Relaxed structures from a DFT study of the reaction Si2Cl6 → SiCl3* + SiCl3* (dissociative adsorption; SiCl3 = trichlorosilyl) on Mo(110), with half a layer of O in threefold hollows (2×1)

They can include metastable forms and reference structures, such as a clean host or a free molecule. Learned potentials proposed many of the starting structures, and made any amorphous part.

A slab (Cl6Mo64O8Si2), relaxed in r2SCAN+rVV10 with the first 32 atoms held:
80
Lattice="10.8912 0 0 -3.6304 10.2683 0 0 0 25" pbc="T T F"
Mo 0.908 1.284 6
Mo 3.63 1.284 6
Mo 6.353 1.284 6
Mo 9.076 1.284 6
Mo 0 3.851 6
Mo 2.723 3.851 6
Mo 5.446 3.851 6
Mo 8.168 3.851 6
Mo -0.908 6.418 6
Mo 1.815 6.418 6
Mo 4.538 6.418 6
Mo 7.261 6.418 6
Mo -1.815 8.985 6
Mo 0.908 8.985 6
Mo 3.63 8.985 6
Mo 6.353 8.985 6
Mo 0 0 8.223
Mo 2.723 0 8.223
Mo 5.446 0 8.223
Mo 8.168 0 8.223
Mo -0.908 2.567 8.223
Mo 1.815 2.567 8.223
Mo 4.538 2.567 8.223
Mo 7.261 2.567 8.223
Mo -1.815 5.134 8.223
Mo 0.908 5.134 8.223
Mo 3.63 5.134 8.223
Mo 6.353 5.134 8.223
Mo -2.723 7.701 8.223
Mo 0 7.701 8.223
Mo 2.723 7.701 8.223
Mo 5.446 7.701 8.223
Mo 9.062 1.298 10.393
Mo 8.145 3.857 10.392
Mo -0.929 6.42 10.445
Mo 7.243 6.429 10.388
Mo 6.343 9 10.388
Mo 0.909 1.299 10.468
Mo 3.632 1.29 10.475
Mo 6.325 1.296 10.505
Mo -0.011 3.864 10.466
Mo 2.734 3.867 10.478
Mo 5.428 3.875 10.492
Mo 1.808 6.429 10.462
Mo 4.526 6.43 10.497
Mo -1.822 8.985 10.453
Mo 0.895 8.998 10.471
Mo 3.616 9 10.488
Mo 10.777 0.077 12.579
Mo 7.283 2.509 12.644
Mo 9.84 2.639 12.597
Mo 6.386 5.086 12.635
Mo 8.954 5.229 12.582
Mo 5.499 7.661 12.64
Mo 8.081 7.8 12.579
Mo 4.571 10.22 12.64
Mo 2.696 0.04 12.709
Mo 5.365 0.026 12.748
Mo 1.742 2.59 12.67
Mo 0.84 5.126 12.666
Mo -0.025 7.718 12.71
Mo 2.671 7.71 12.715
Mo 4.373 2.671 12.835
Mo 3.484 5.223 12.865
O 1.209 0.939 13.774
O 6.902 0.904 13.827
O 0.296 3.504 13.784
O 6.032 3.492 13.827
O -0.58 6.045 13.79
O 5.165 6.078 13.848
O -1.489 8.63 13.802
O 4.191 8.621 13.804
Cl 4.138 0.949 14.646
Cl 1.43 8.469 14.672
Si 3.567 3.716 15.132
Si 2.744 6.066 15.183
Cl 2.056 2.74 16.139
Cl 1.039 5.821 16.303
Cl 3.992 7.084 16.441
Cl 5.066 3.756 16.538

A slab (Cl6Mo64O8Si2), relaxed in r2SCAN+rVV10 with the first 32 atoms held:
80
Lattice="10.8912 0 0 -3.6304 10.2683 0 0 0 25" pbc="T T F"
Mo 0.908 1.284 6
Mo 3.63 1.284 6
Mo 6.353 1.284 6
Mo 9.076 1.284 6
Mo 0 3.851 6
Mo 2.723 3.851 6
Mo 5.446 3.851 6
Mo 8.168 3.851 6
Mo -0.908 6.418 6
Mo 1.815 6.418 6
Mo 4.538 6.418 6
Mo 7.261 6.418 6
Mo -1.815 8.985 6
Mo 0.908 8.985 6
Mo 3.63 8.985 6
Mo 6.353 8.985 6
Mo 0 0 8.223
Mo 2.723 0 8.223
Mo 5.446 0 8.223
Mo 8.168 0 8.223
Mo -0.908 2.567 8.223
Mo 1.815 2.567 8.223
Mo 4.538 2.567 8.223
Mo 7.261 2.567 8.223
Mo -1.815 5.134 8.223
Mo 0.908 5.134 8.223
Mo 3.63 5.134 8.223
Mo 6.353 5.134 8.223
Mo -2.723 7.701 8.223
Mo 0 7.701 8.223
Mo 2.723 7.701 8.223
Mo 5.446 7.701 8.223
Mo 3.611 1.297 10.43
Mo 9.056 1.301 10.426
Mo 2.704 3.863 10.429
Mo 8.149 3.865 10.431
Mo 1.797 6.433 10.433
Mo 7.242 6.43 10.429
Mo 0.892 8.997 10.432
Mo 6.335 9 10.429
Mo 0.901 1.292 10.482
Mo 6.346 1.293 10.483
Mo -0.005 3.86 10.484
Mo 5.44 3.86 10.486
Mo -0.915 6.427 10.485
Mo 4.533 6.428 10.484
Mo -1.821 8.992 10.484
Mo 3.624 8.991 10.489
Mo 5.337 0.081 12.628
Mo 10.782 0.091 12.62
Mo 4.427 2.646 12.634
Mo 9.872 2.649 12.632
Mo 3.517 5.205 12.623
Mo 8.964 5.214 12.635
Mo 8.057 7.777 12.628
Mo 1.832 2.535 12.697
Mo 7.277 2.542 12.697
Mo 0.922 5.1 12.69
Mo 6.369 5.105 12.697
Mo 0.015 7.67 12.695
Mo 5.465 7.679 12.692
Mo 2.603 7.774 12.653
Mo -0.888 10.237 12.698
Mo 4.557 10.246 12.692
O 1.304 0.91 13.811
O 6.75 0.919 13.81
O 0.395 3.48 13.811
O 5.838 3.48 13.816
O -0.506 6.048 13.814
O 4.927 6.05 13.806
O -1.417 8.614 13.81
O 4.047 8.633 13.812
Cl 2.158 6.863 15.807
Cl 6.737 8.147 15.837
Cl 5.695 5.124 16.821
Cl 3.264 9.845 16.828
Si 5.571 7.115 17.175
Si 3.341 7.849 17.164
Cl 2.587 7.421 19.005
Cl 6.3 7.533 19.028

A slab (Cl6Mo64O8Si2), relaxed in r2SCAN+rVV10 with the first 32 atoms held:
80
Lattice="10.8912 0 0 -3.6304 10.2683 0 0 0 25" pbc="T T F"
Mo 0.908 1.284 6
Mo 3.63 1.284 6
Mo 6.353 1.284 6
Mo 9.076 1.284 6
Mo 0 3.851 6
Mo 2.723 3.851 6
Mo 5.446 3.851 6
Mo 8.168 3.851 6
Mo -0.908 6.418 6
Mo 1.815 6.418 6
Mo 4.538 6.418 6
Mo 7.261 6.418 6
Mo -1.815 8.985 6
Mo 0.908 8.985 6
Mo 3.63 8.985 6
Mo 6.353 8.985 6
Mo 0 0 8.223
Mo 2.723 0 8.223
Mo 5.446 0 8.223
Mo 8.168 0 8.223
Mo -0.908 2.567 8.223
Mo 1.815 2.567 8.223
Mo 4.538 2.567 8.223
Mo 7.261 2.567 8.223
Mo -1.815 5.134 8.223
Mo 0.908 5.134 8.223
Mo 3.63 5.134 8.223
Mo 6.353 5.134 8.223
Mo -2.723 7.701 8.223
Mo 0 7.701 8.223
Mo 2.723 7.701 8.223
Mo 5.446 7.701 8.223
Mo 3.615 1.287 10.429
Mo 9.06 1.3 10.43
Mo 2.717 3.856 10.436
Mo 8.139 3.88 10.435
Mo 1.799 6.417 10.391
Mo 7.237 6.445 10.447
Mo 0.906 9.004 10.424
Mo 6.325 9.003 10.448
Mo 0.903 1.292 10.491
Mo 6.349 1.289 10.481
Mo 5.449 3.844 10.462
Mo -0.009 3.859 10.48
Mo -0.904 6.426 10.479
Mo 4.555 6.43 10.497
Mo -1.818 8.995 10.479
Mo 3.635 8.984 10.488
Mo 3.489 5.151 12.533
Mo 5.332 0.056 12.648
Mo 4.43 2.62 12.631
Mo 9.873 2.644 12.618
Mo 2.669 7.708 12.561
Mo 8.072 7.838 12.602
Mo 10.781 0.098 12.669
Mo 1.836 2.492 12.704
Mo 7.263 2.572 12.669
Mo 0.935 5.066 12.68
Mo 6.372 5.171 12.719
Mo 8.936 5.207 12.659
Mo 0.063 7.653 12.654
Mo 5.444 7.67 12.749
Mo -0.887 10.233 12.674
Mo 4.56 10.236 12.678
O 1.321 0.876 13.849
O 6.839 0.966 13.785
O 0.39 3.454 13.808
O 5.792 3.54 13.803
O -0.449 6.037 13.773
O -1.338 8.583 13.779
O 3.974 8.559 14.17
O 5.898 6.33 14.484
Cl 8.284 4.82 15.593
Si 3.267 8.523 15.634
Cl 1.514 9.595 15.631
Si 6.777 6.214 15.826
Cl 2.733 6.613 16.066
Cl 7.668 7.984 16.246
Cl 4.477 9.297 17.041
Cl 5.712 5.589 17.425

A slab (Cl6Mo64O8Si2), relaxed in r2SCAN+rVV10 with the first 32 atoms held:
80
Lattice="10.8912 0 0 -3.6304 10.2683 0 0 0 25" pbc="T T F"
Mo 0.908 1.284 6
Mo 3.63 1.284 6
Mo 6.353 1.284 6
Mo 9.076 1.284 6
Mo 0 3.851 6
Mo 2.723 3.851 6
Mo 5.446 3.851 6
Mo 8.168 3.851 6
Mo -0.908 6.418 6
Mo 1.815 6.418 6
Mo 4.538 6.418 6
Mo 7.261 6.418 6
Mo -1.815 8.985 6
Mo 0.908 8.985 6
Mo 3.63 8.985 6
Mo 6.353 8.985 6
Mo 0 0 8.223
Mo 2.723 0 8.223
Mo 5.446 0 8.223
Mo 8.168 0 8.223
Mo -0.908 2.567 8.223
Mo 1.815 2.567 8.223
Mo 4.538 2.567 8.223
Mo 7.261 2.567 8.223
Mo -1.815 5.134 8.223
Mo 0.908 5.134 8.223
Mo 3.63 5.134 8.223
Mo 6.353 5.134 8.223
Mo -2.723 7.701 8.223
Mo 0 7.701 8.223
Mo 2.723 7.701 8.223
Mo 5.446 7.701 8.223
Mo 9.053 1.29 10.391
Mo -0.021 3.853 10.445
Mo 8.15 3.861 10.387
Mo 7.25 6.432 10.388
Mo 6.34 8.999 10.393
Mo 0.896 1.297 10.466
Mo 3.641 1.299 10.478
Mo 6.335 1.308 10.492
Mo 2.715 3.862 10.463
Mo 5.433 3.863 10.497
Mo -0.915 6.417 10.454
Mo 1.803 6.431 10.473
Mo 4.523 6.433 10.489
Mo -1.814 8.999 10.469
Mo 0.909 8.991 10.476
Mo 3.602 8.997 10.505
Mo 10.747 0.071 12.597
Mo 7.293 2.519 12.635
Mo 9.861 2.661 12.581
Mo 6.407 5.094 12.64
Mo 8.988 5.233 12.579
Mo 5.478 7.652 12.639
Mo 8.054 7.777 12.58
Mo 4.559 10.21 12.643
Mo 2.648 0.022 12.67
Mo 1.747 2.559 12.665
Mo 3.579 5.141 12.717
Mo 0.881 5.152 12.71
Mo -0.027 7.742 12.71
Mo 5.279 0.105 12.834
Mo 2.639 7.726 12.752
Mo 4.392 2.654 12.863
O 1.201 0.937 13.783
O 6.939 0.924 13.826
O 0.327 3.479 13.789
O 6.072 3.51 13.848
O -0.583 6.063 13.803
O 5.1 6.054 13.805
O -1.515 8.64 13.775
O 4.18 8.605 13.828
Cl 1.413 8.654 14.648
Cl 2.339 5.911 14.669
Si 4.469 1.153 15.131
Si 3.653 3.502 15.18
Cl 2.958 0.177 16.137
Cl 1.945 3.265 16.299
Cl 4.899 4.52 16.443
Cl 5.968 1.192 16.536

A slab (Cl6Mo64O8Si2), relaxed in r2SCAN+rVV10 with the first 32 atoms held:
80
Lattice="10.8912 0 0 -3.6304 10.2683 0 0 0 25" pbc="T T F"
Mo 0.908 1.284 6
Mo 3.63 1.284 6
Mo 6.353 1.284 6
Mo 9.076 1.284 6
Mo 0 3.851 6
Mo 2.723 3.851 6
Mo 5.446 3.851 6
Mo 8.168 3.851 6
Mo -0.908 6.418 6
Mo 1.815 6.418 6
Mo 4.538 6.418 6
Mo 7.261 6.418 6
Mo -1.815 8.985 6
Mo 0.908 8.985 6
Mo 3.63 8.985 6
Mo 6.353 8.985 6
Mo 0 0 8.223
Mo 2.723 0 8.223
Mo 5.446 0 8.223
Mo 8.168 0 8.223
Mo -0.908 2.567 8.223
Mo 1.815 2.567 8.223
Mo 4.538 2.567 8.223
Mo 7.261 2.567 8.223
Mo -1.815 5.134 8.223
Mo 0.908 5.134 8.223
Mo 3.63 5.134 8.223
Mo 6.353 5.134 8.223
Mo -2.723 7.701 8.223
Mo 0 7.701 8.223
Mo 2.723 7.701 8.223
Mo 5.446 7.701 8.223
Mo 3.61 1.298 10.43
Mo 9.056 1.295 10.428
Mo 2.704 3.863 10.431
Mo 8.151 3.866 10.432
Mo 1.796 6.433 10.43
Mo 7.244 6.43 10.432
Mo 0.888 9.003 10.425
Mo 6.335 8.999 10.43
Mo 0.901 1.292 10.485
Mo 6.348 1.293 10.484
Mo -0.006 3.86 10.484
Mo 5.438 3.86 10.485
Mo -0.914 6.424 10.489
Mo 4.532 6.426 10.484
Mo -1.822 8.994 10.483
Mo 3.624 8.992 10.483
Mo 5.334 0.082 12.632
Mo 10.78 0.079 12.633
Mo 4.426 2.646 12.635
Mo 9.868 2.638 12.622
Mo 3.52 5.212 12.629
Mo 2.614 7.791 12.621
Mo 8.06 7.781 12.628
Mo 1.83 2.537 12.696
Mo 7.274 2.534 12.689
Mo 0.927 5.111 12.693
Mo 6.368 5.103 12.695
Mo 8.957 5.208 12.653
Mo 0.02 7.678 12.693
Mo 5.466 7.671 12.699
Mo -0.891 10.241 12.697
Mo 4.555 10.238 12.698
O 1.301 0.913 13.814
O 6.749 0.913 13.812
O 0.387 3.481 13.805
O 5.844 3.48 13.814
O -0.49 6.067 13.813
O 4.938 6.05 13.81
O -1.42 8.618 13.809
O 4.028 8.613 13.812
Cl 8.508 4.3 15.813
Cl 2.197 5.568 15.833
Cl 1.149 2.552 16.823
Cl -1.266 7.28 16.826
Si 1.031 4.543 17.175
Si -1.196 5.285 17.167
Cl 8.942 4.865 19.011
Cl 1.765 4.96 19.027
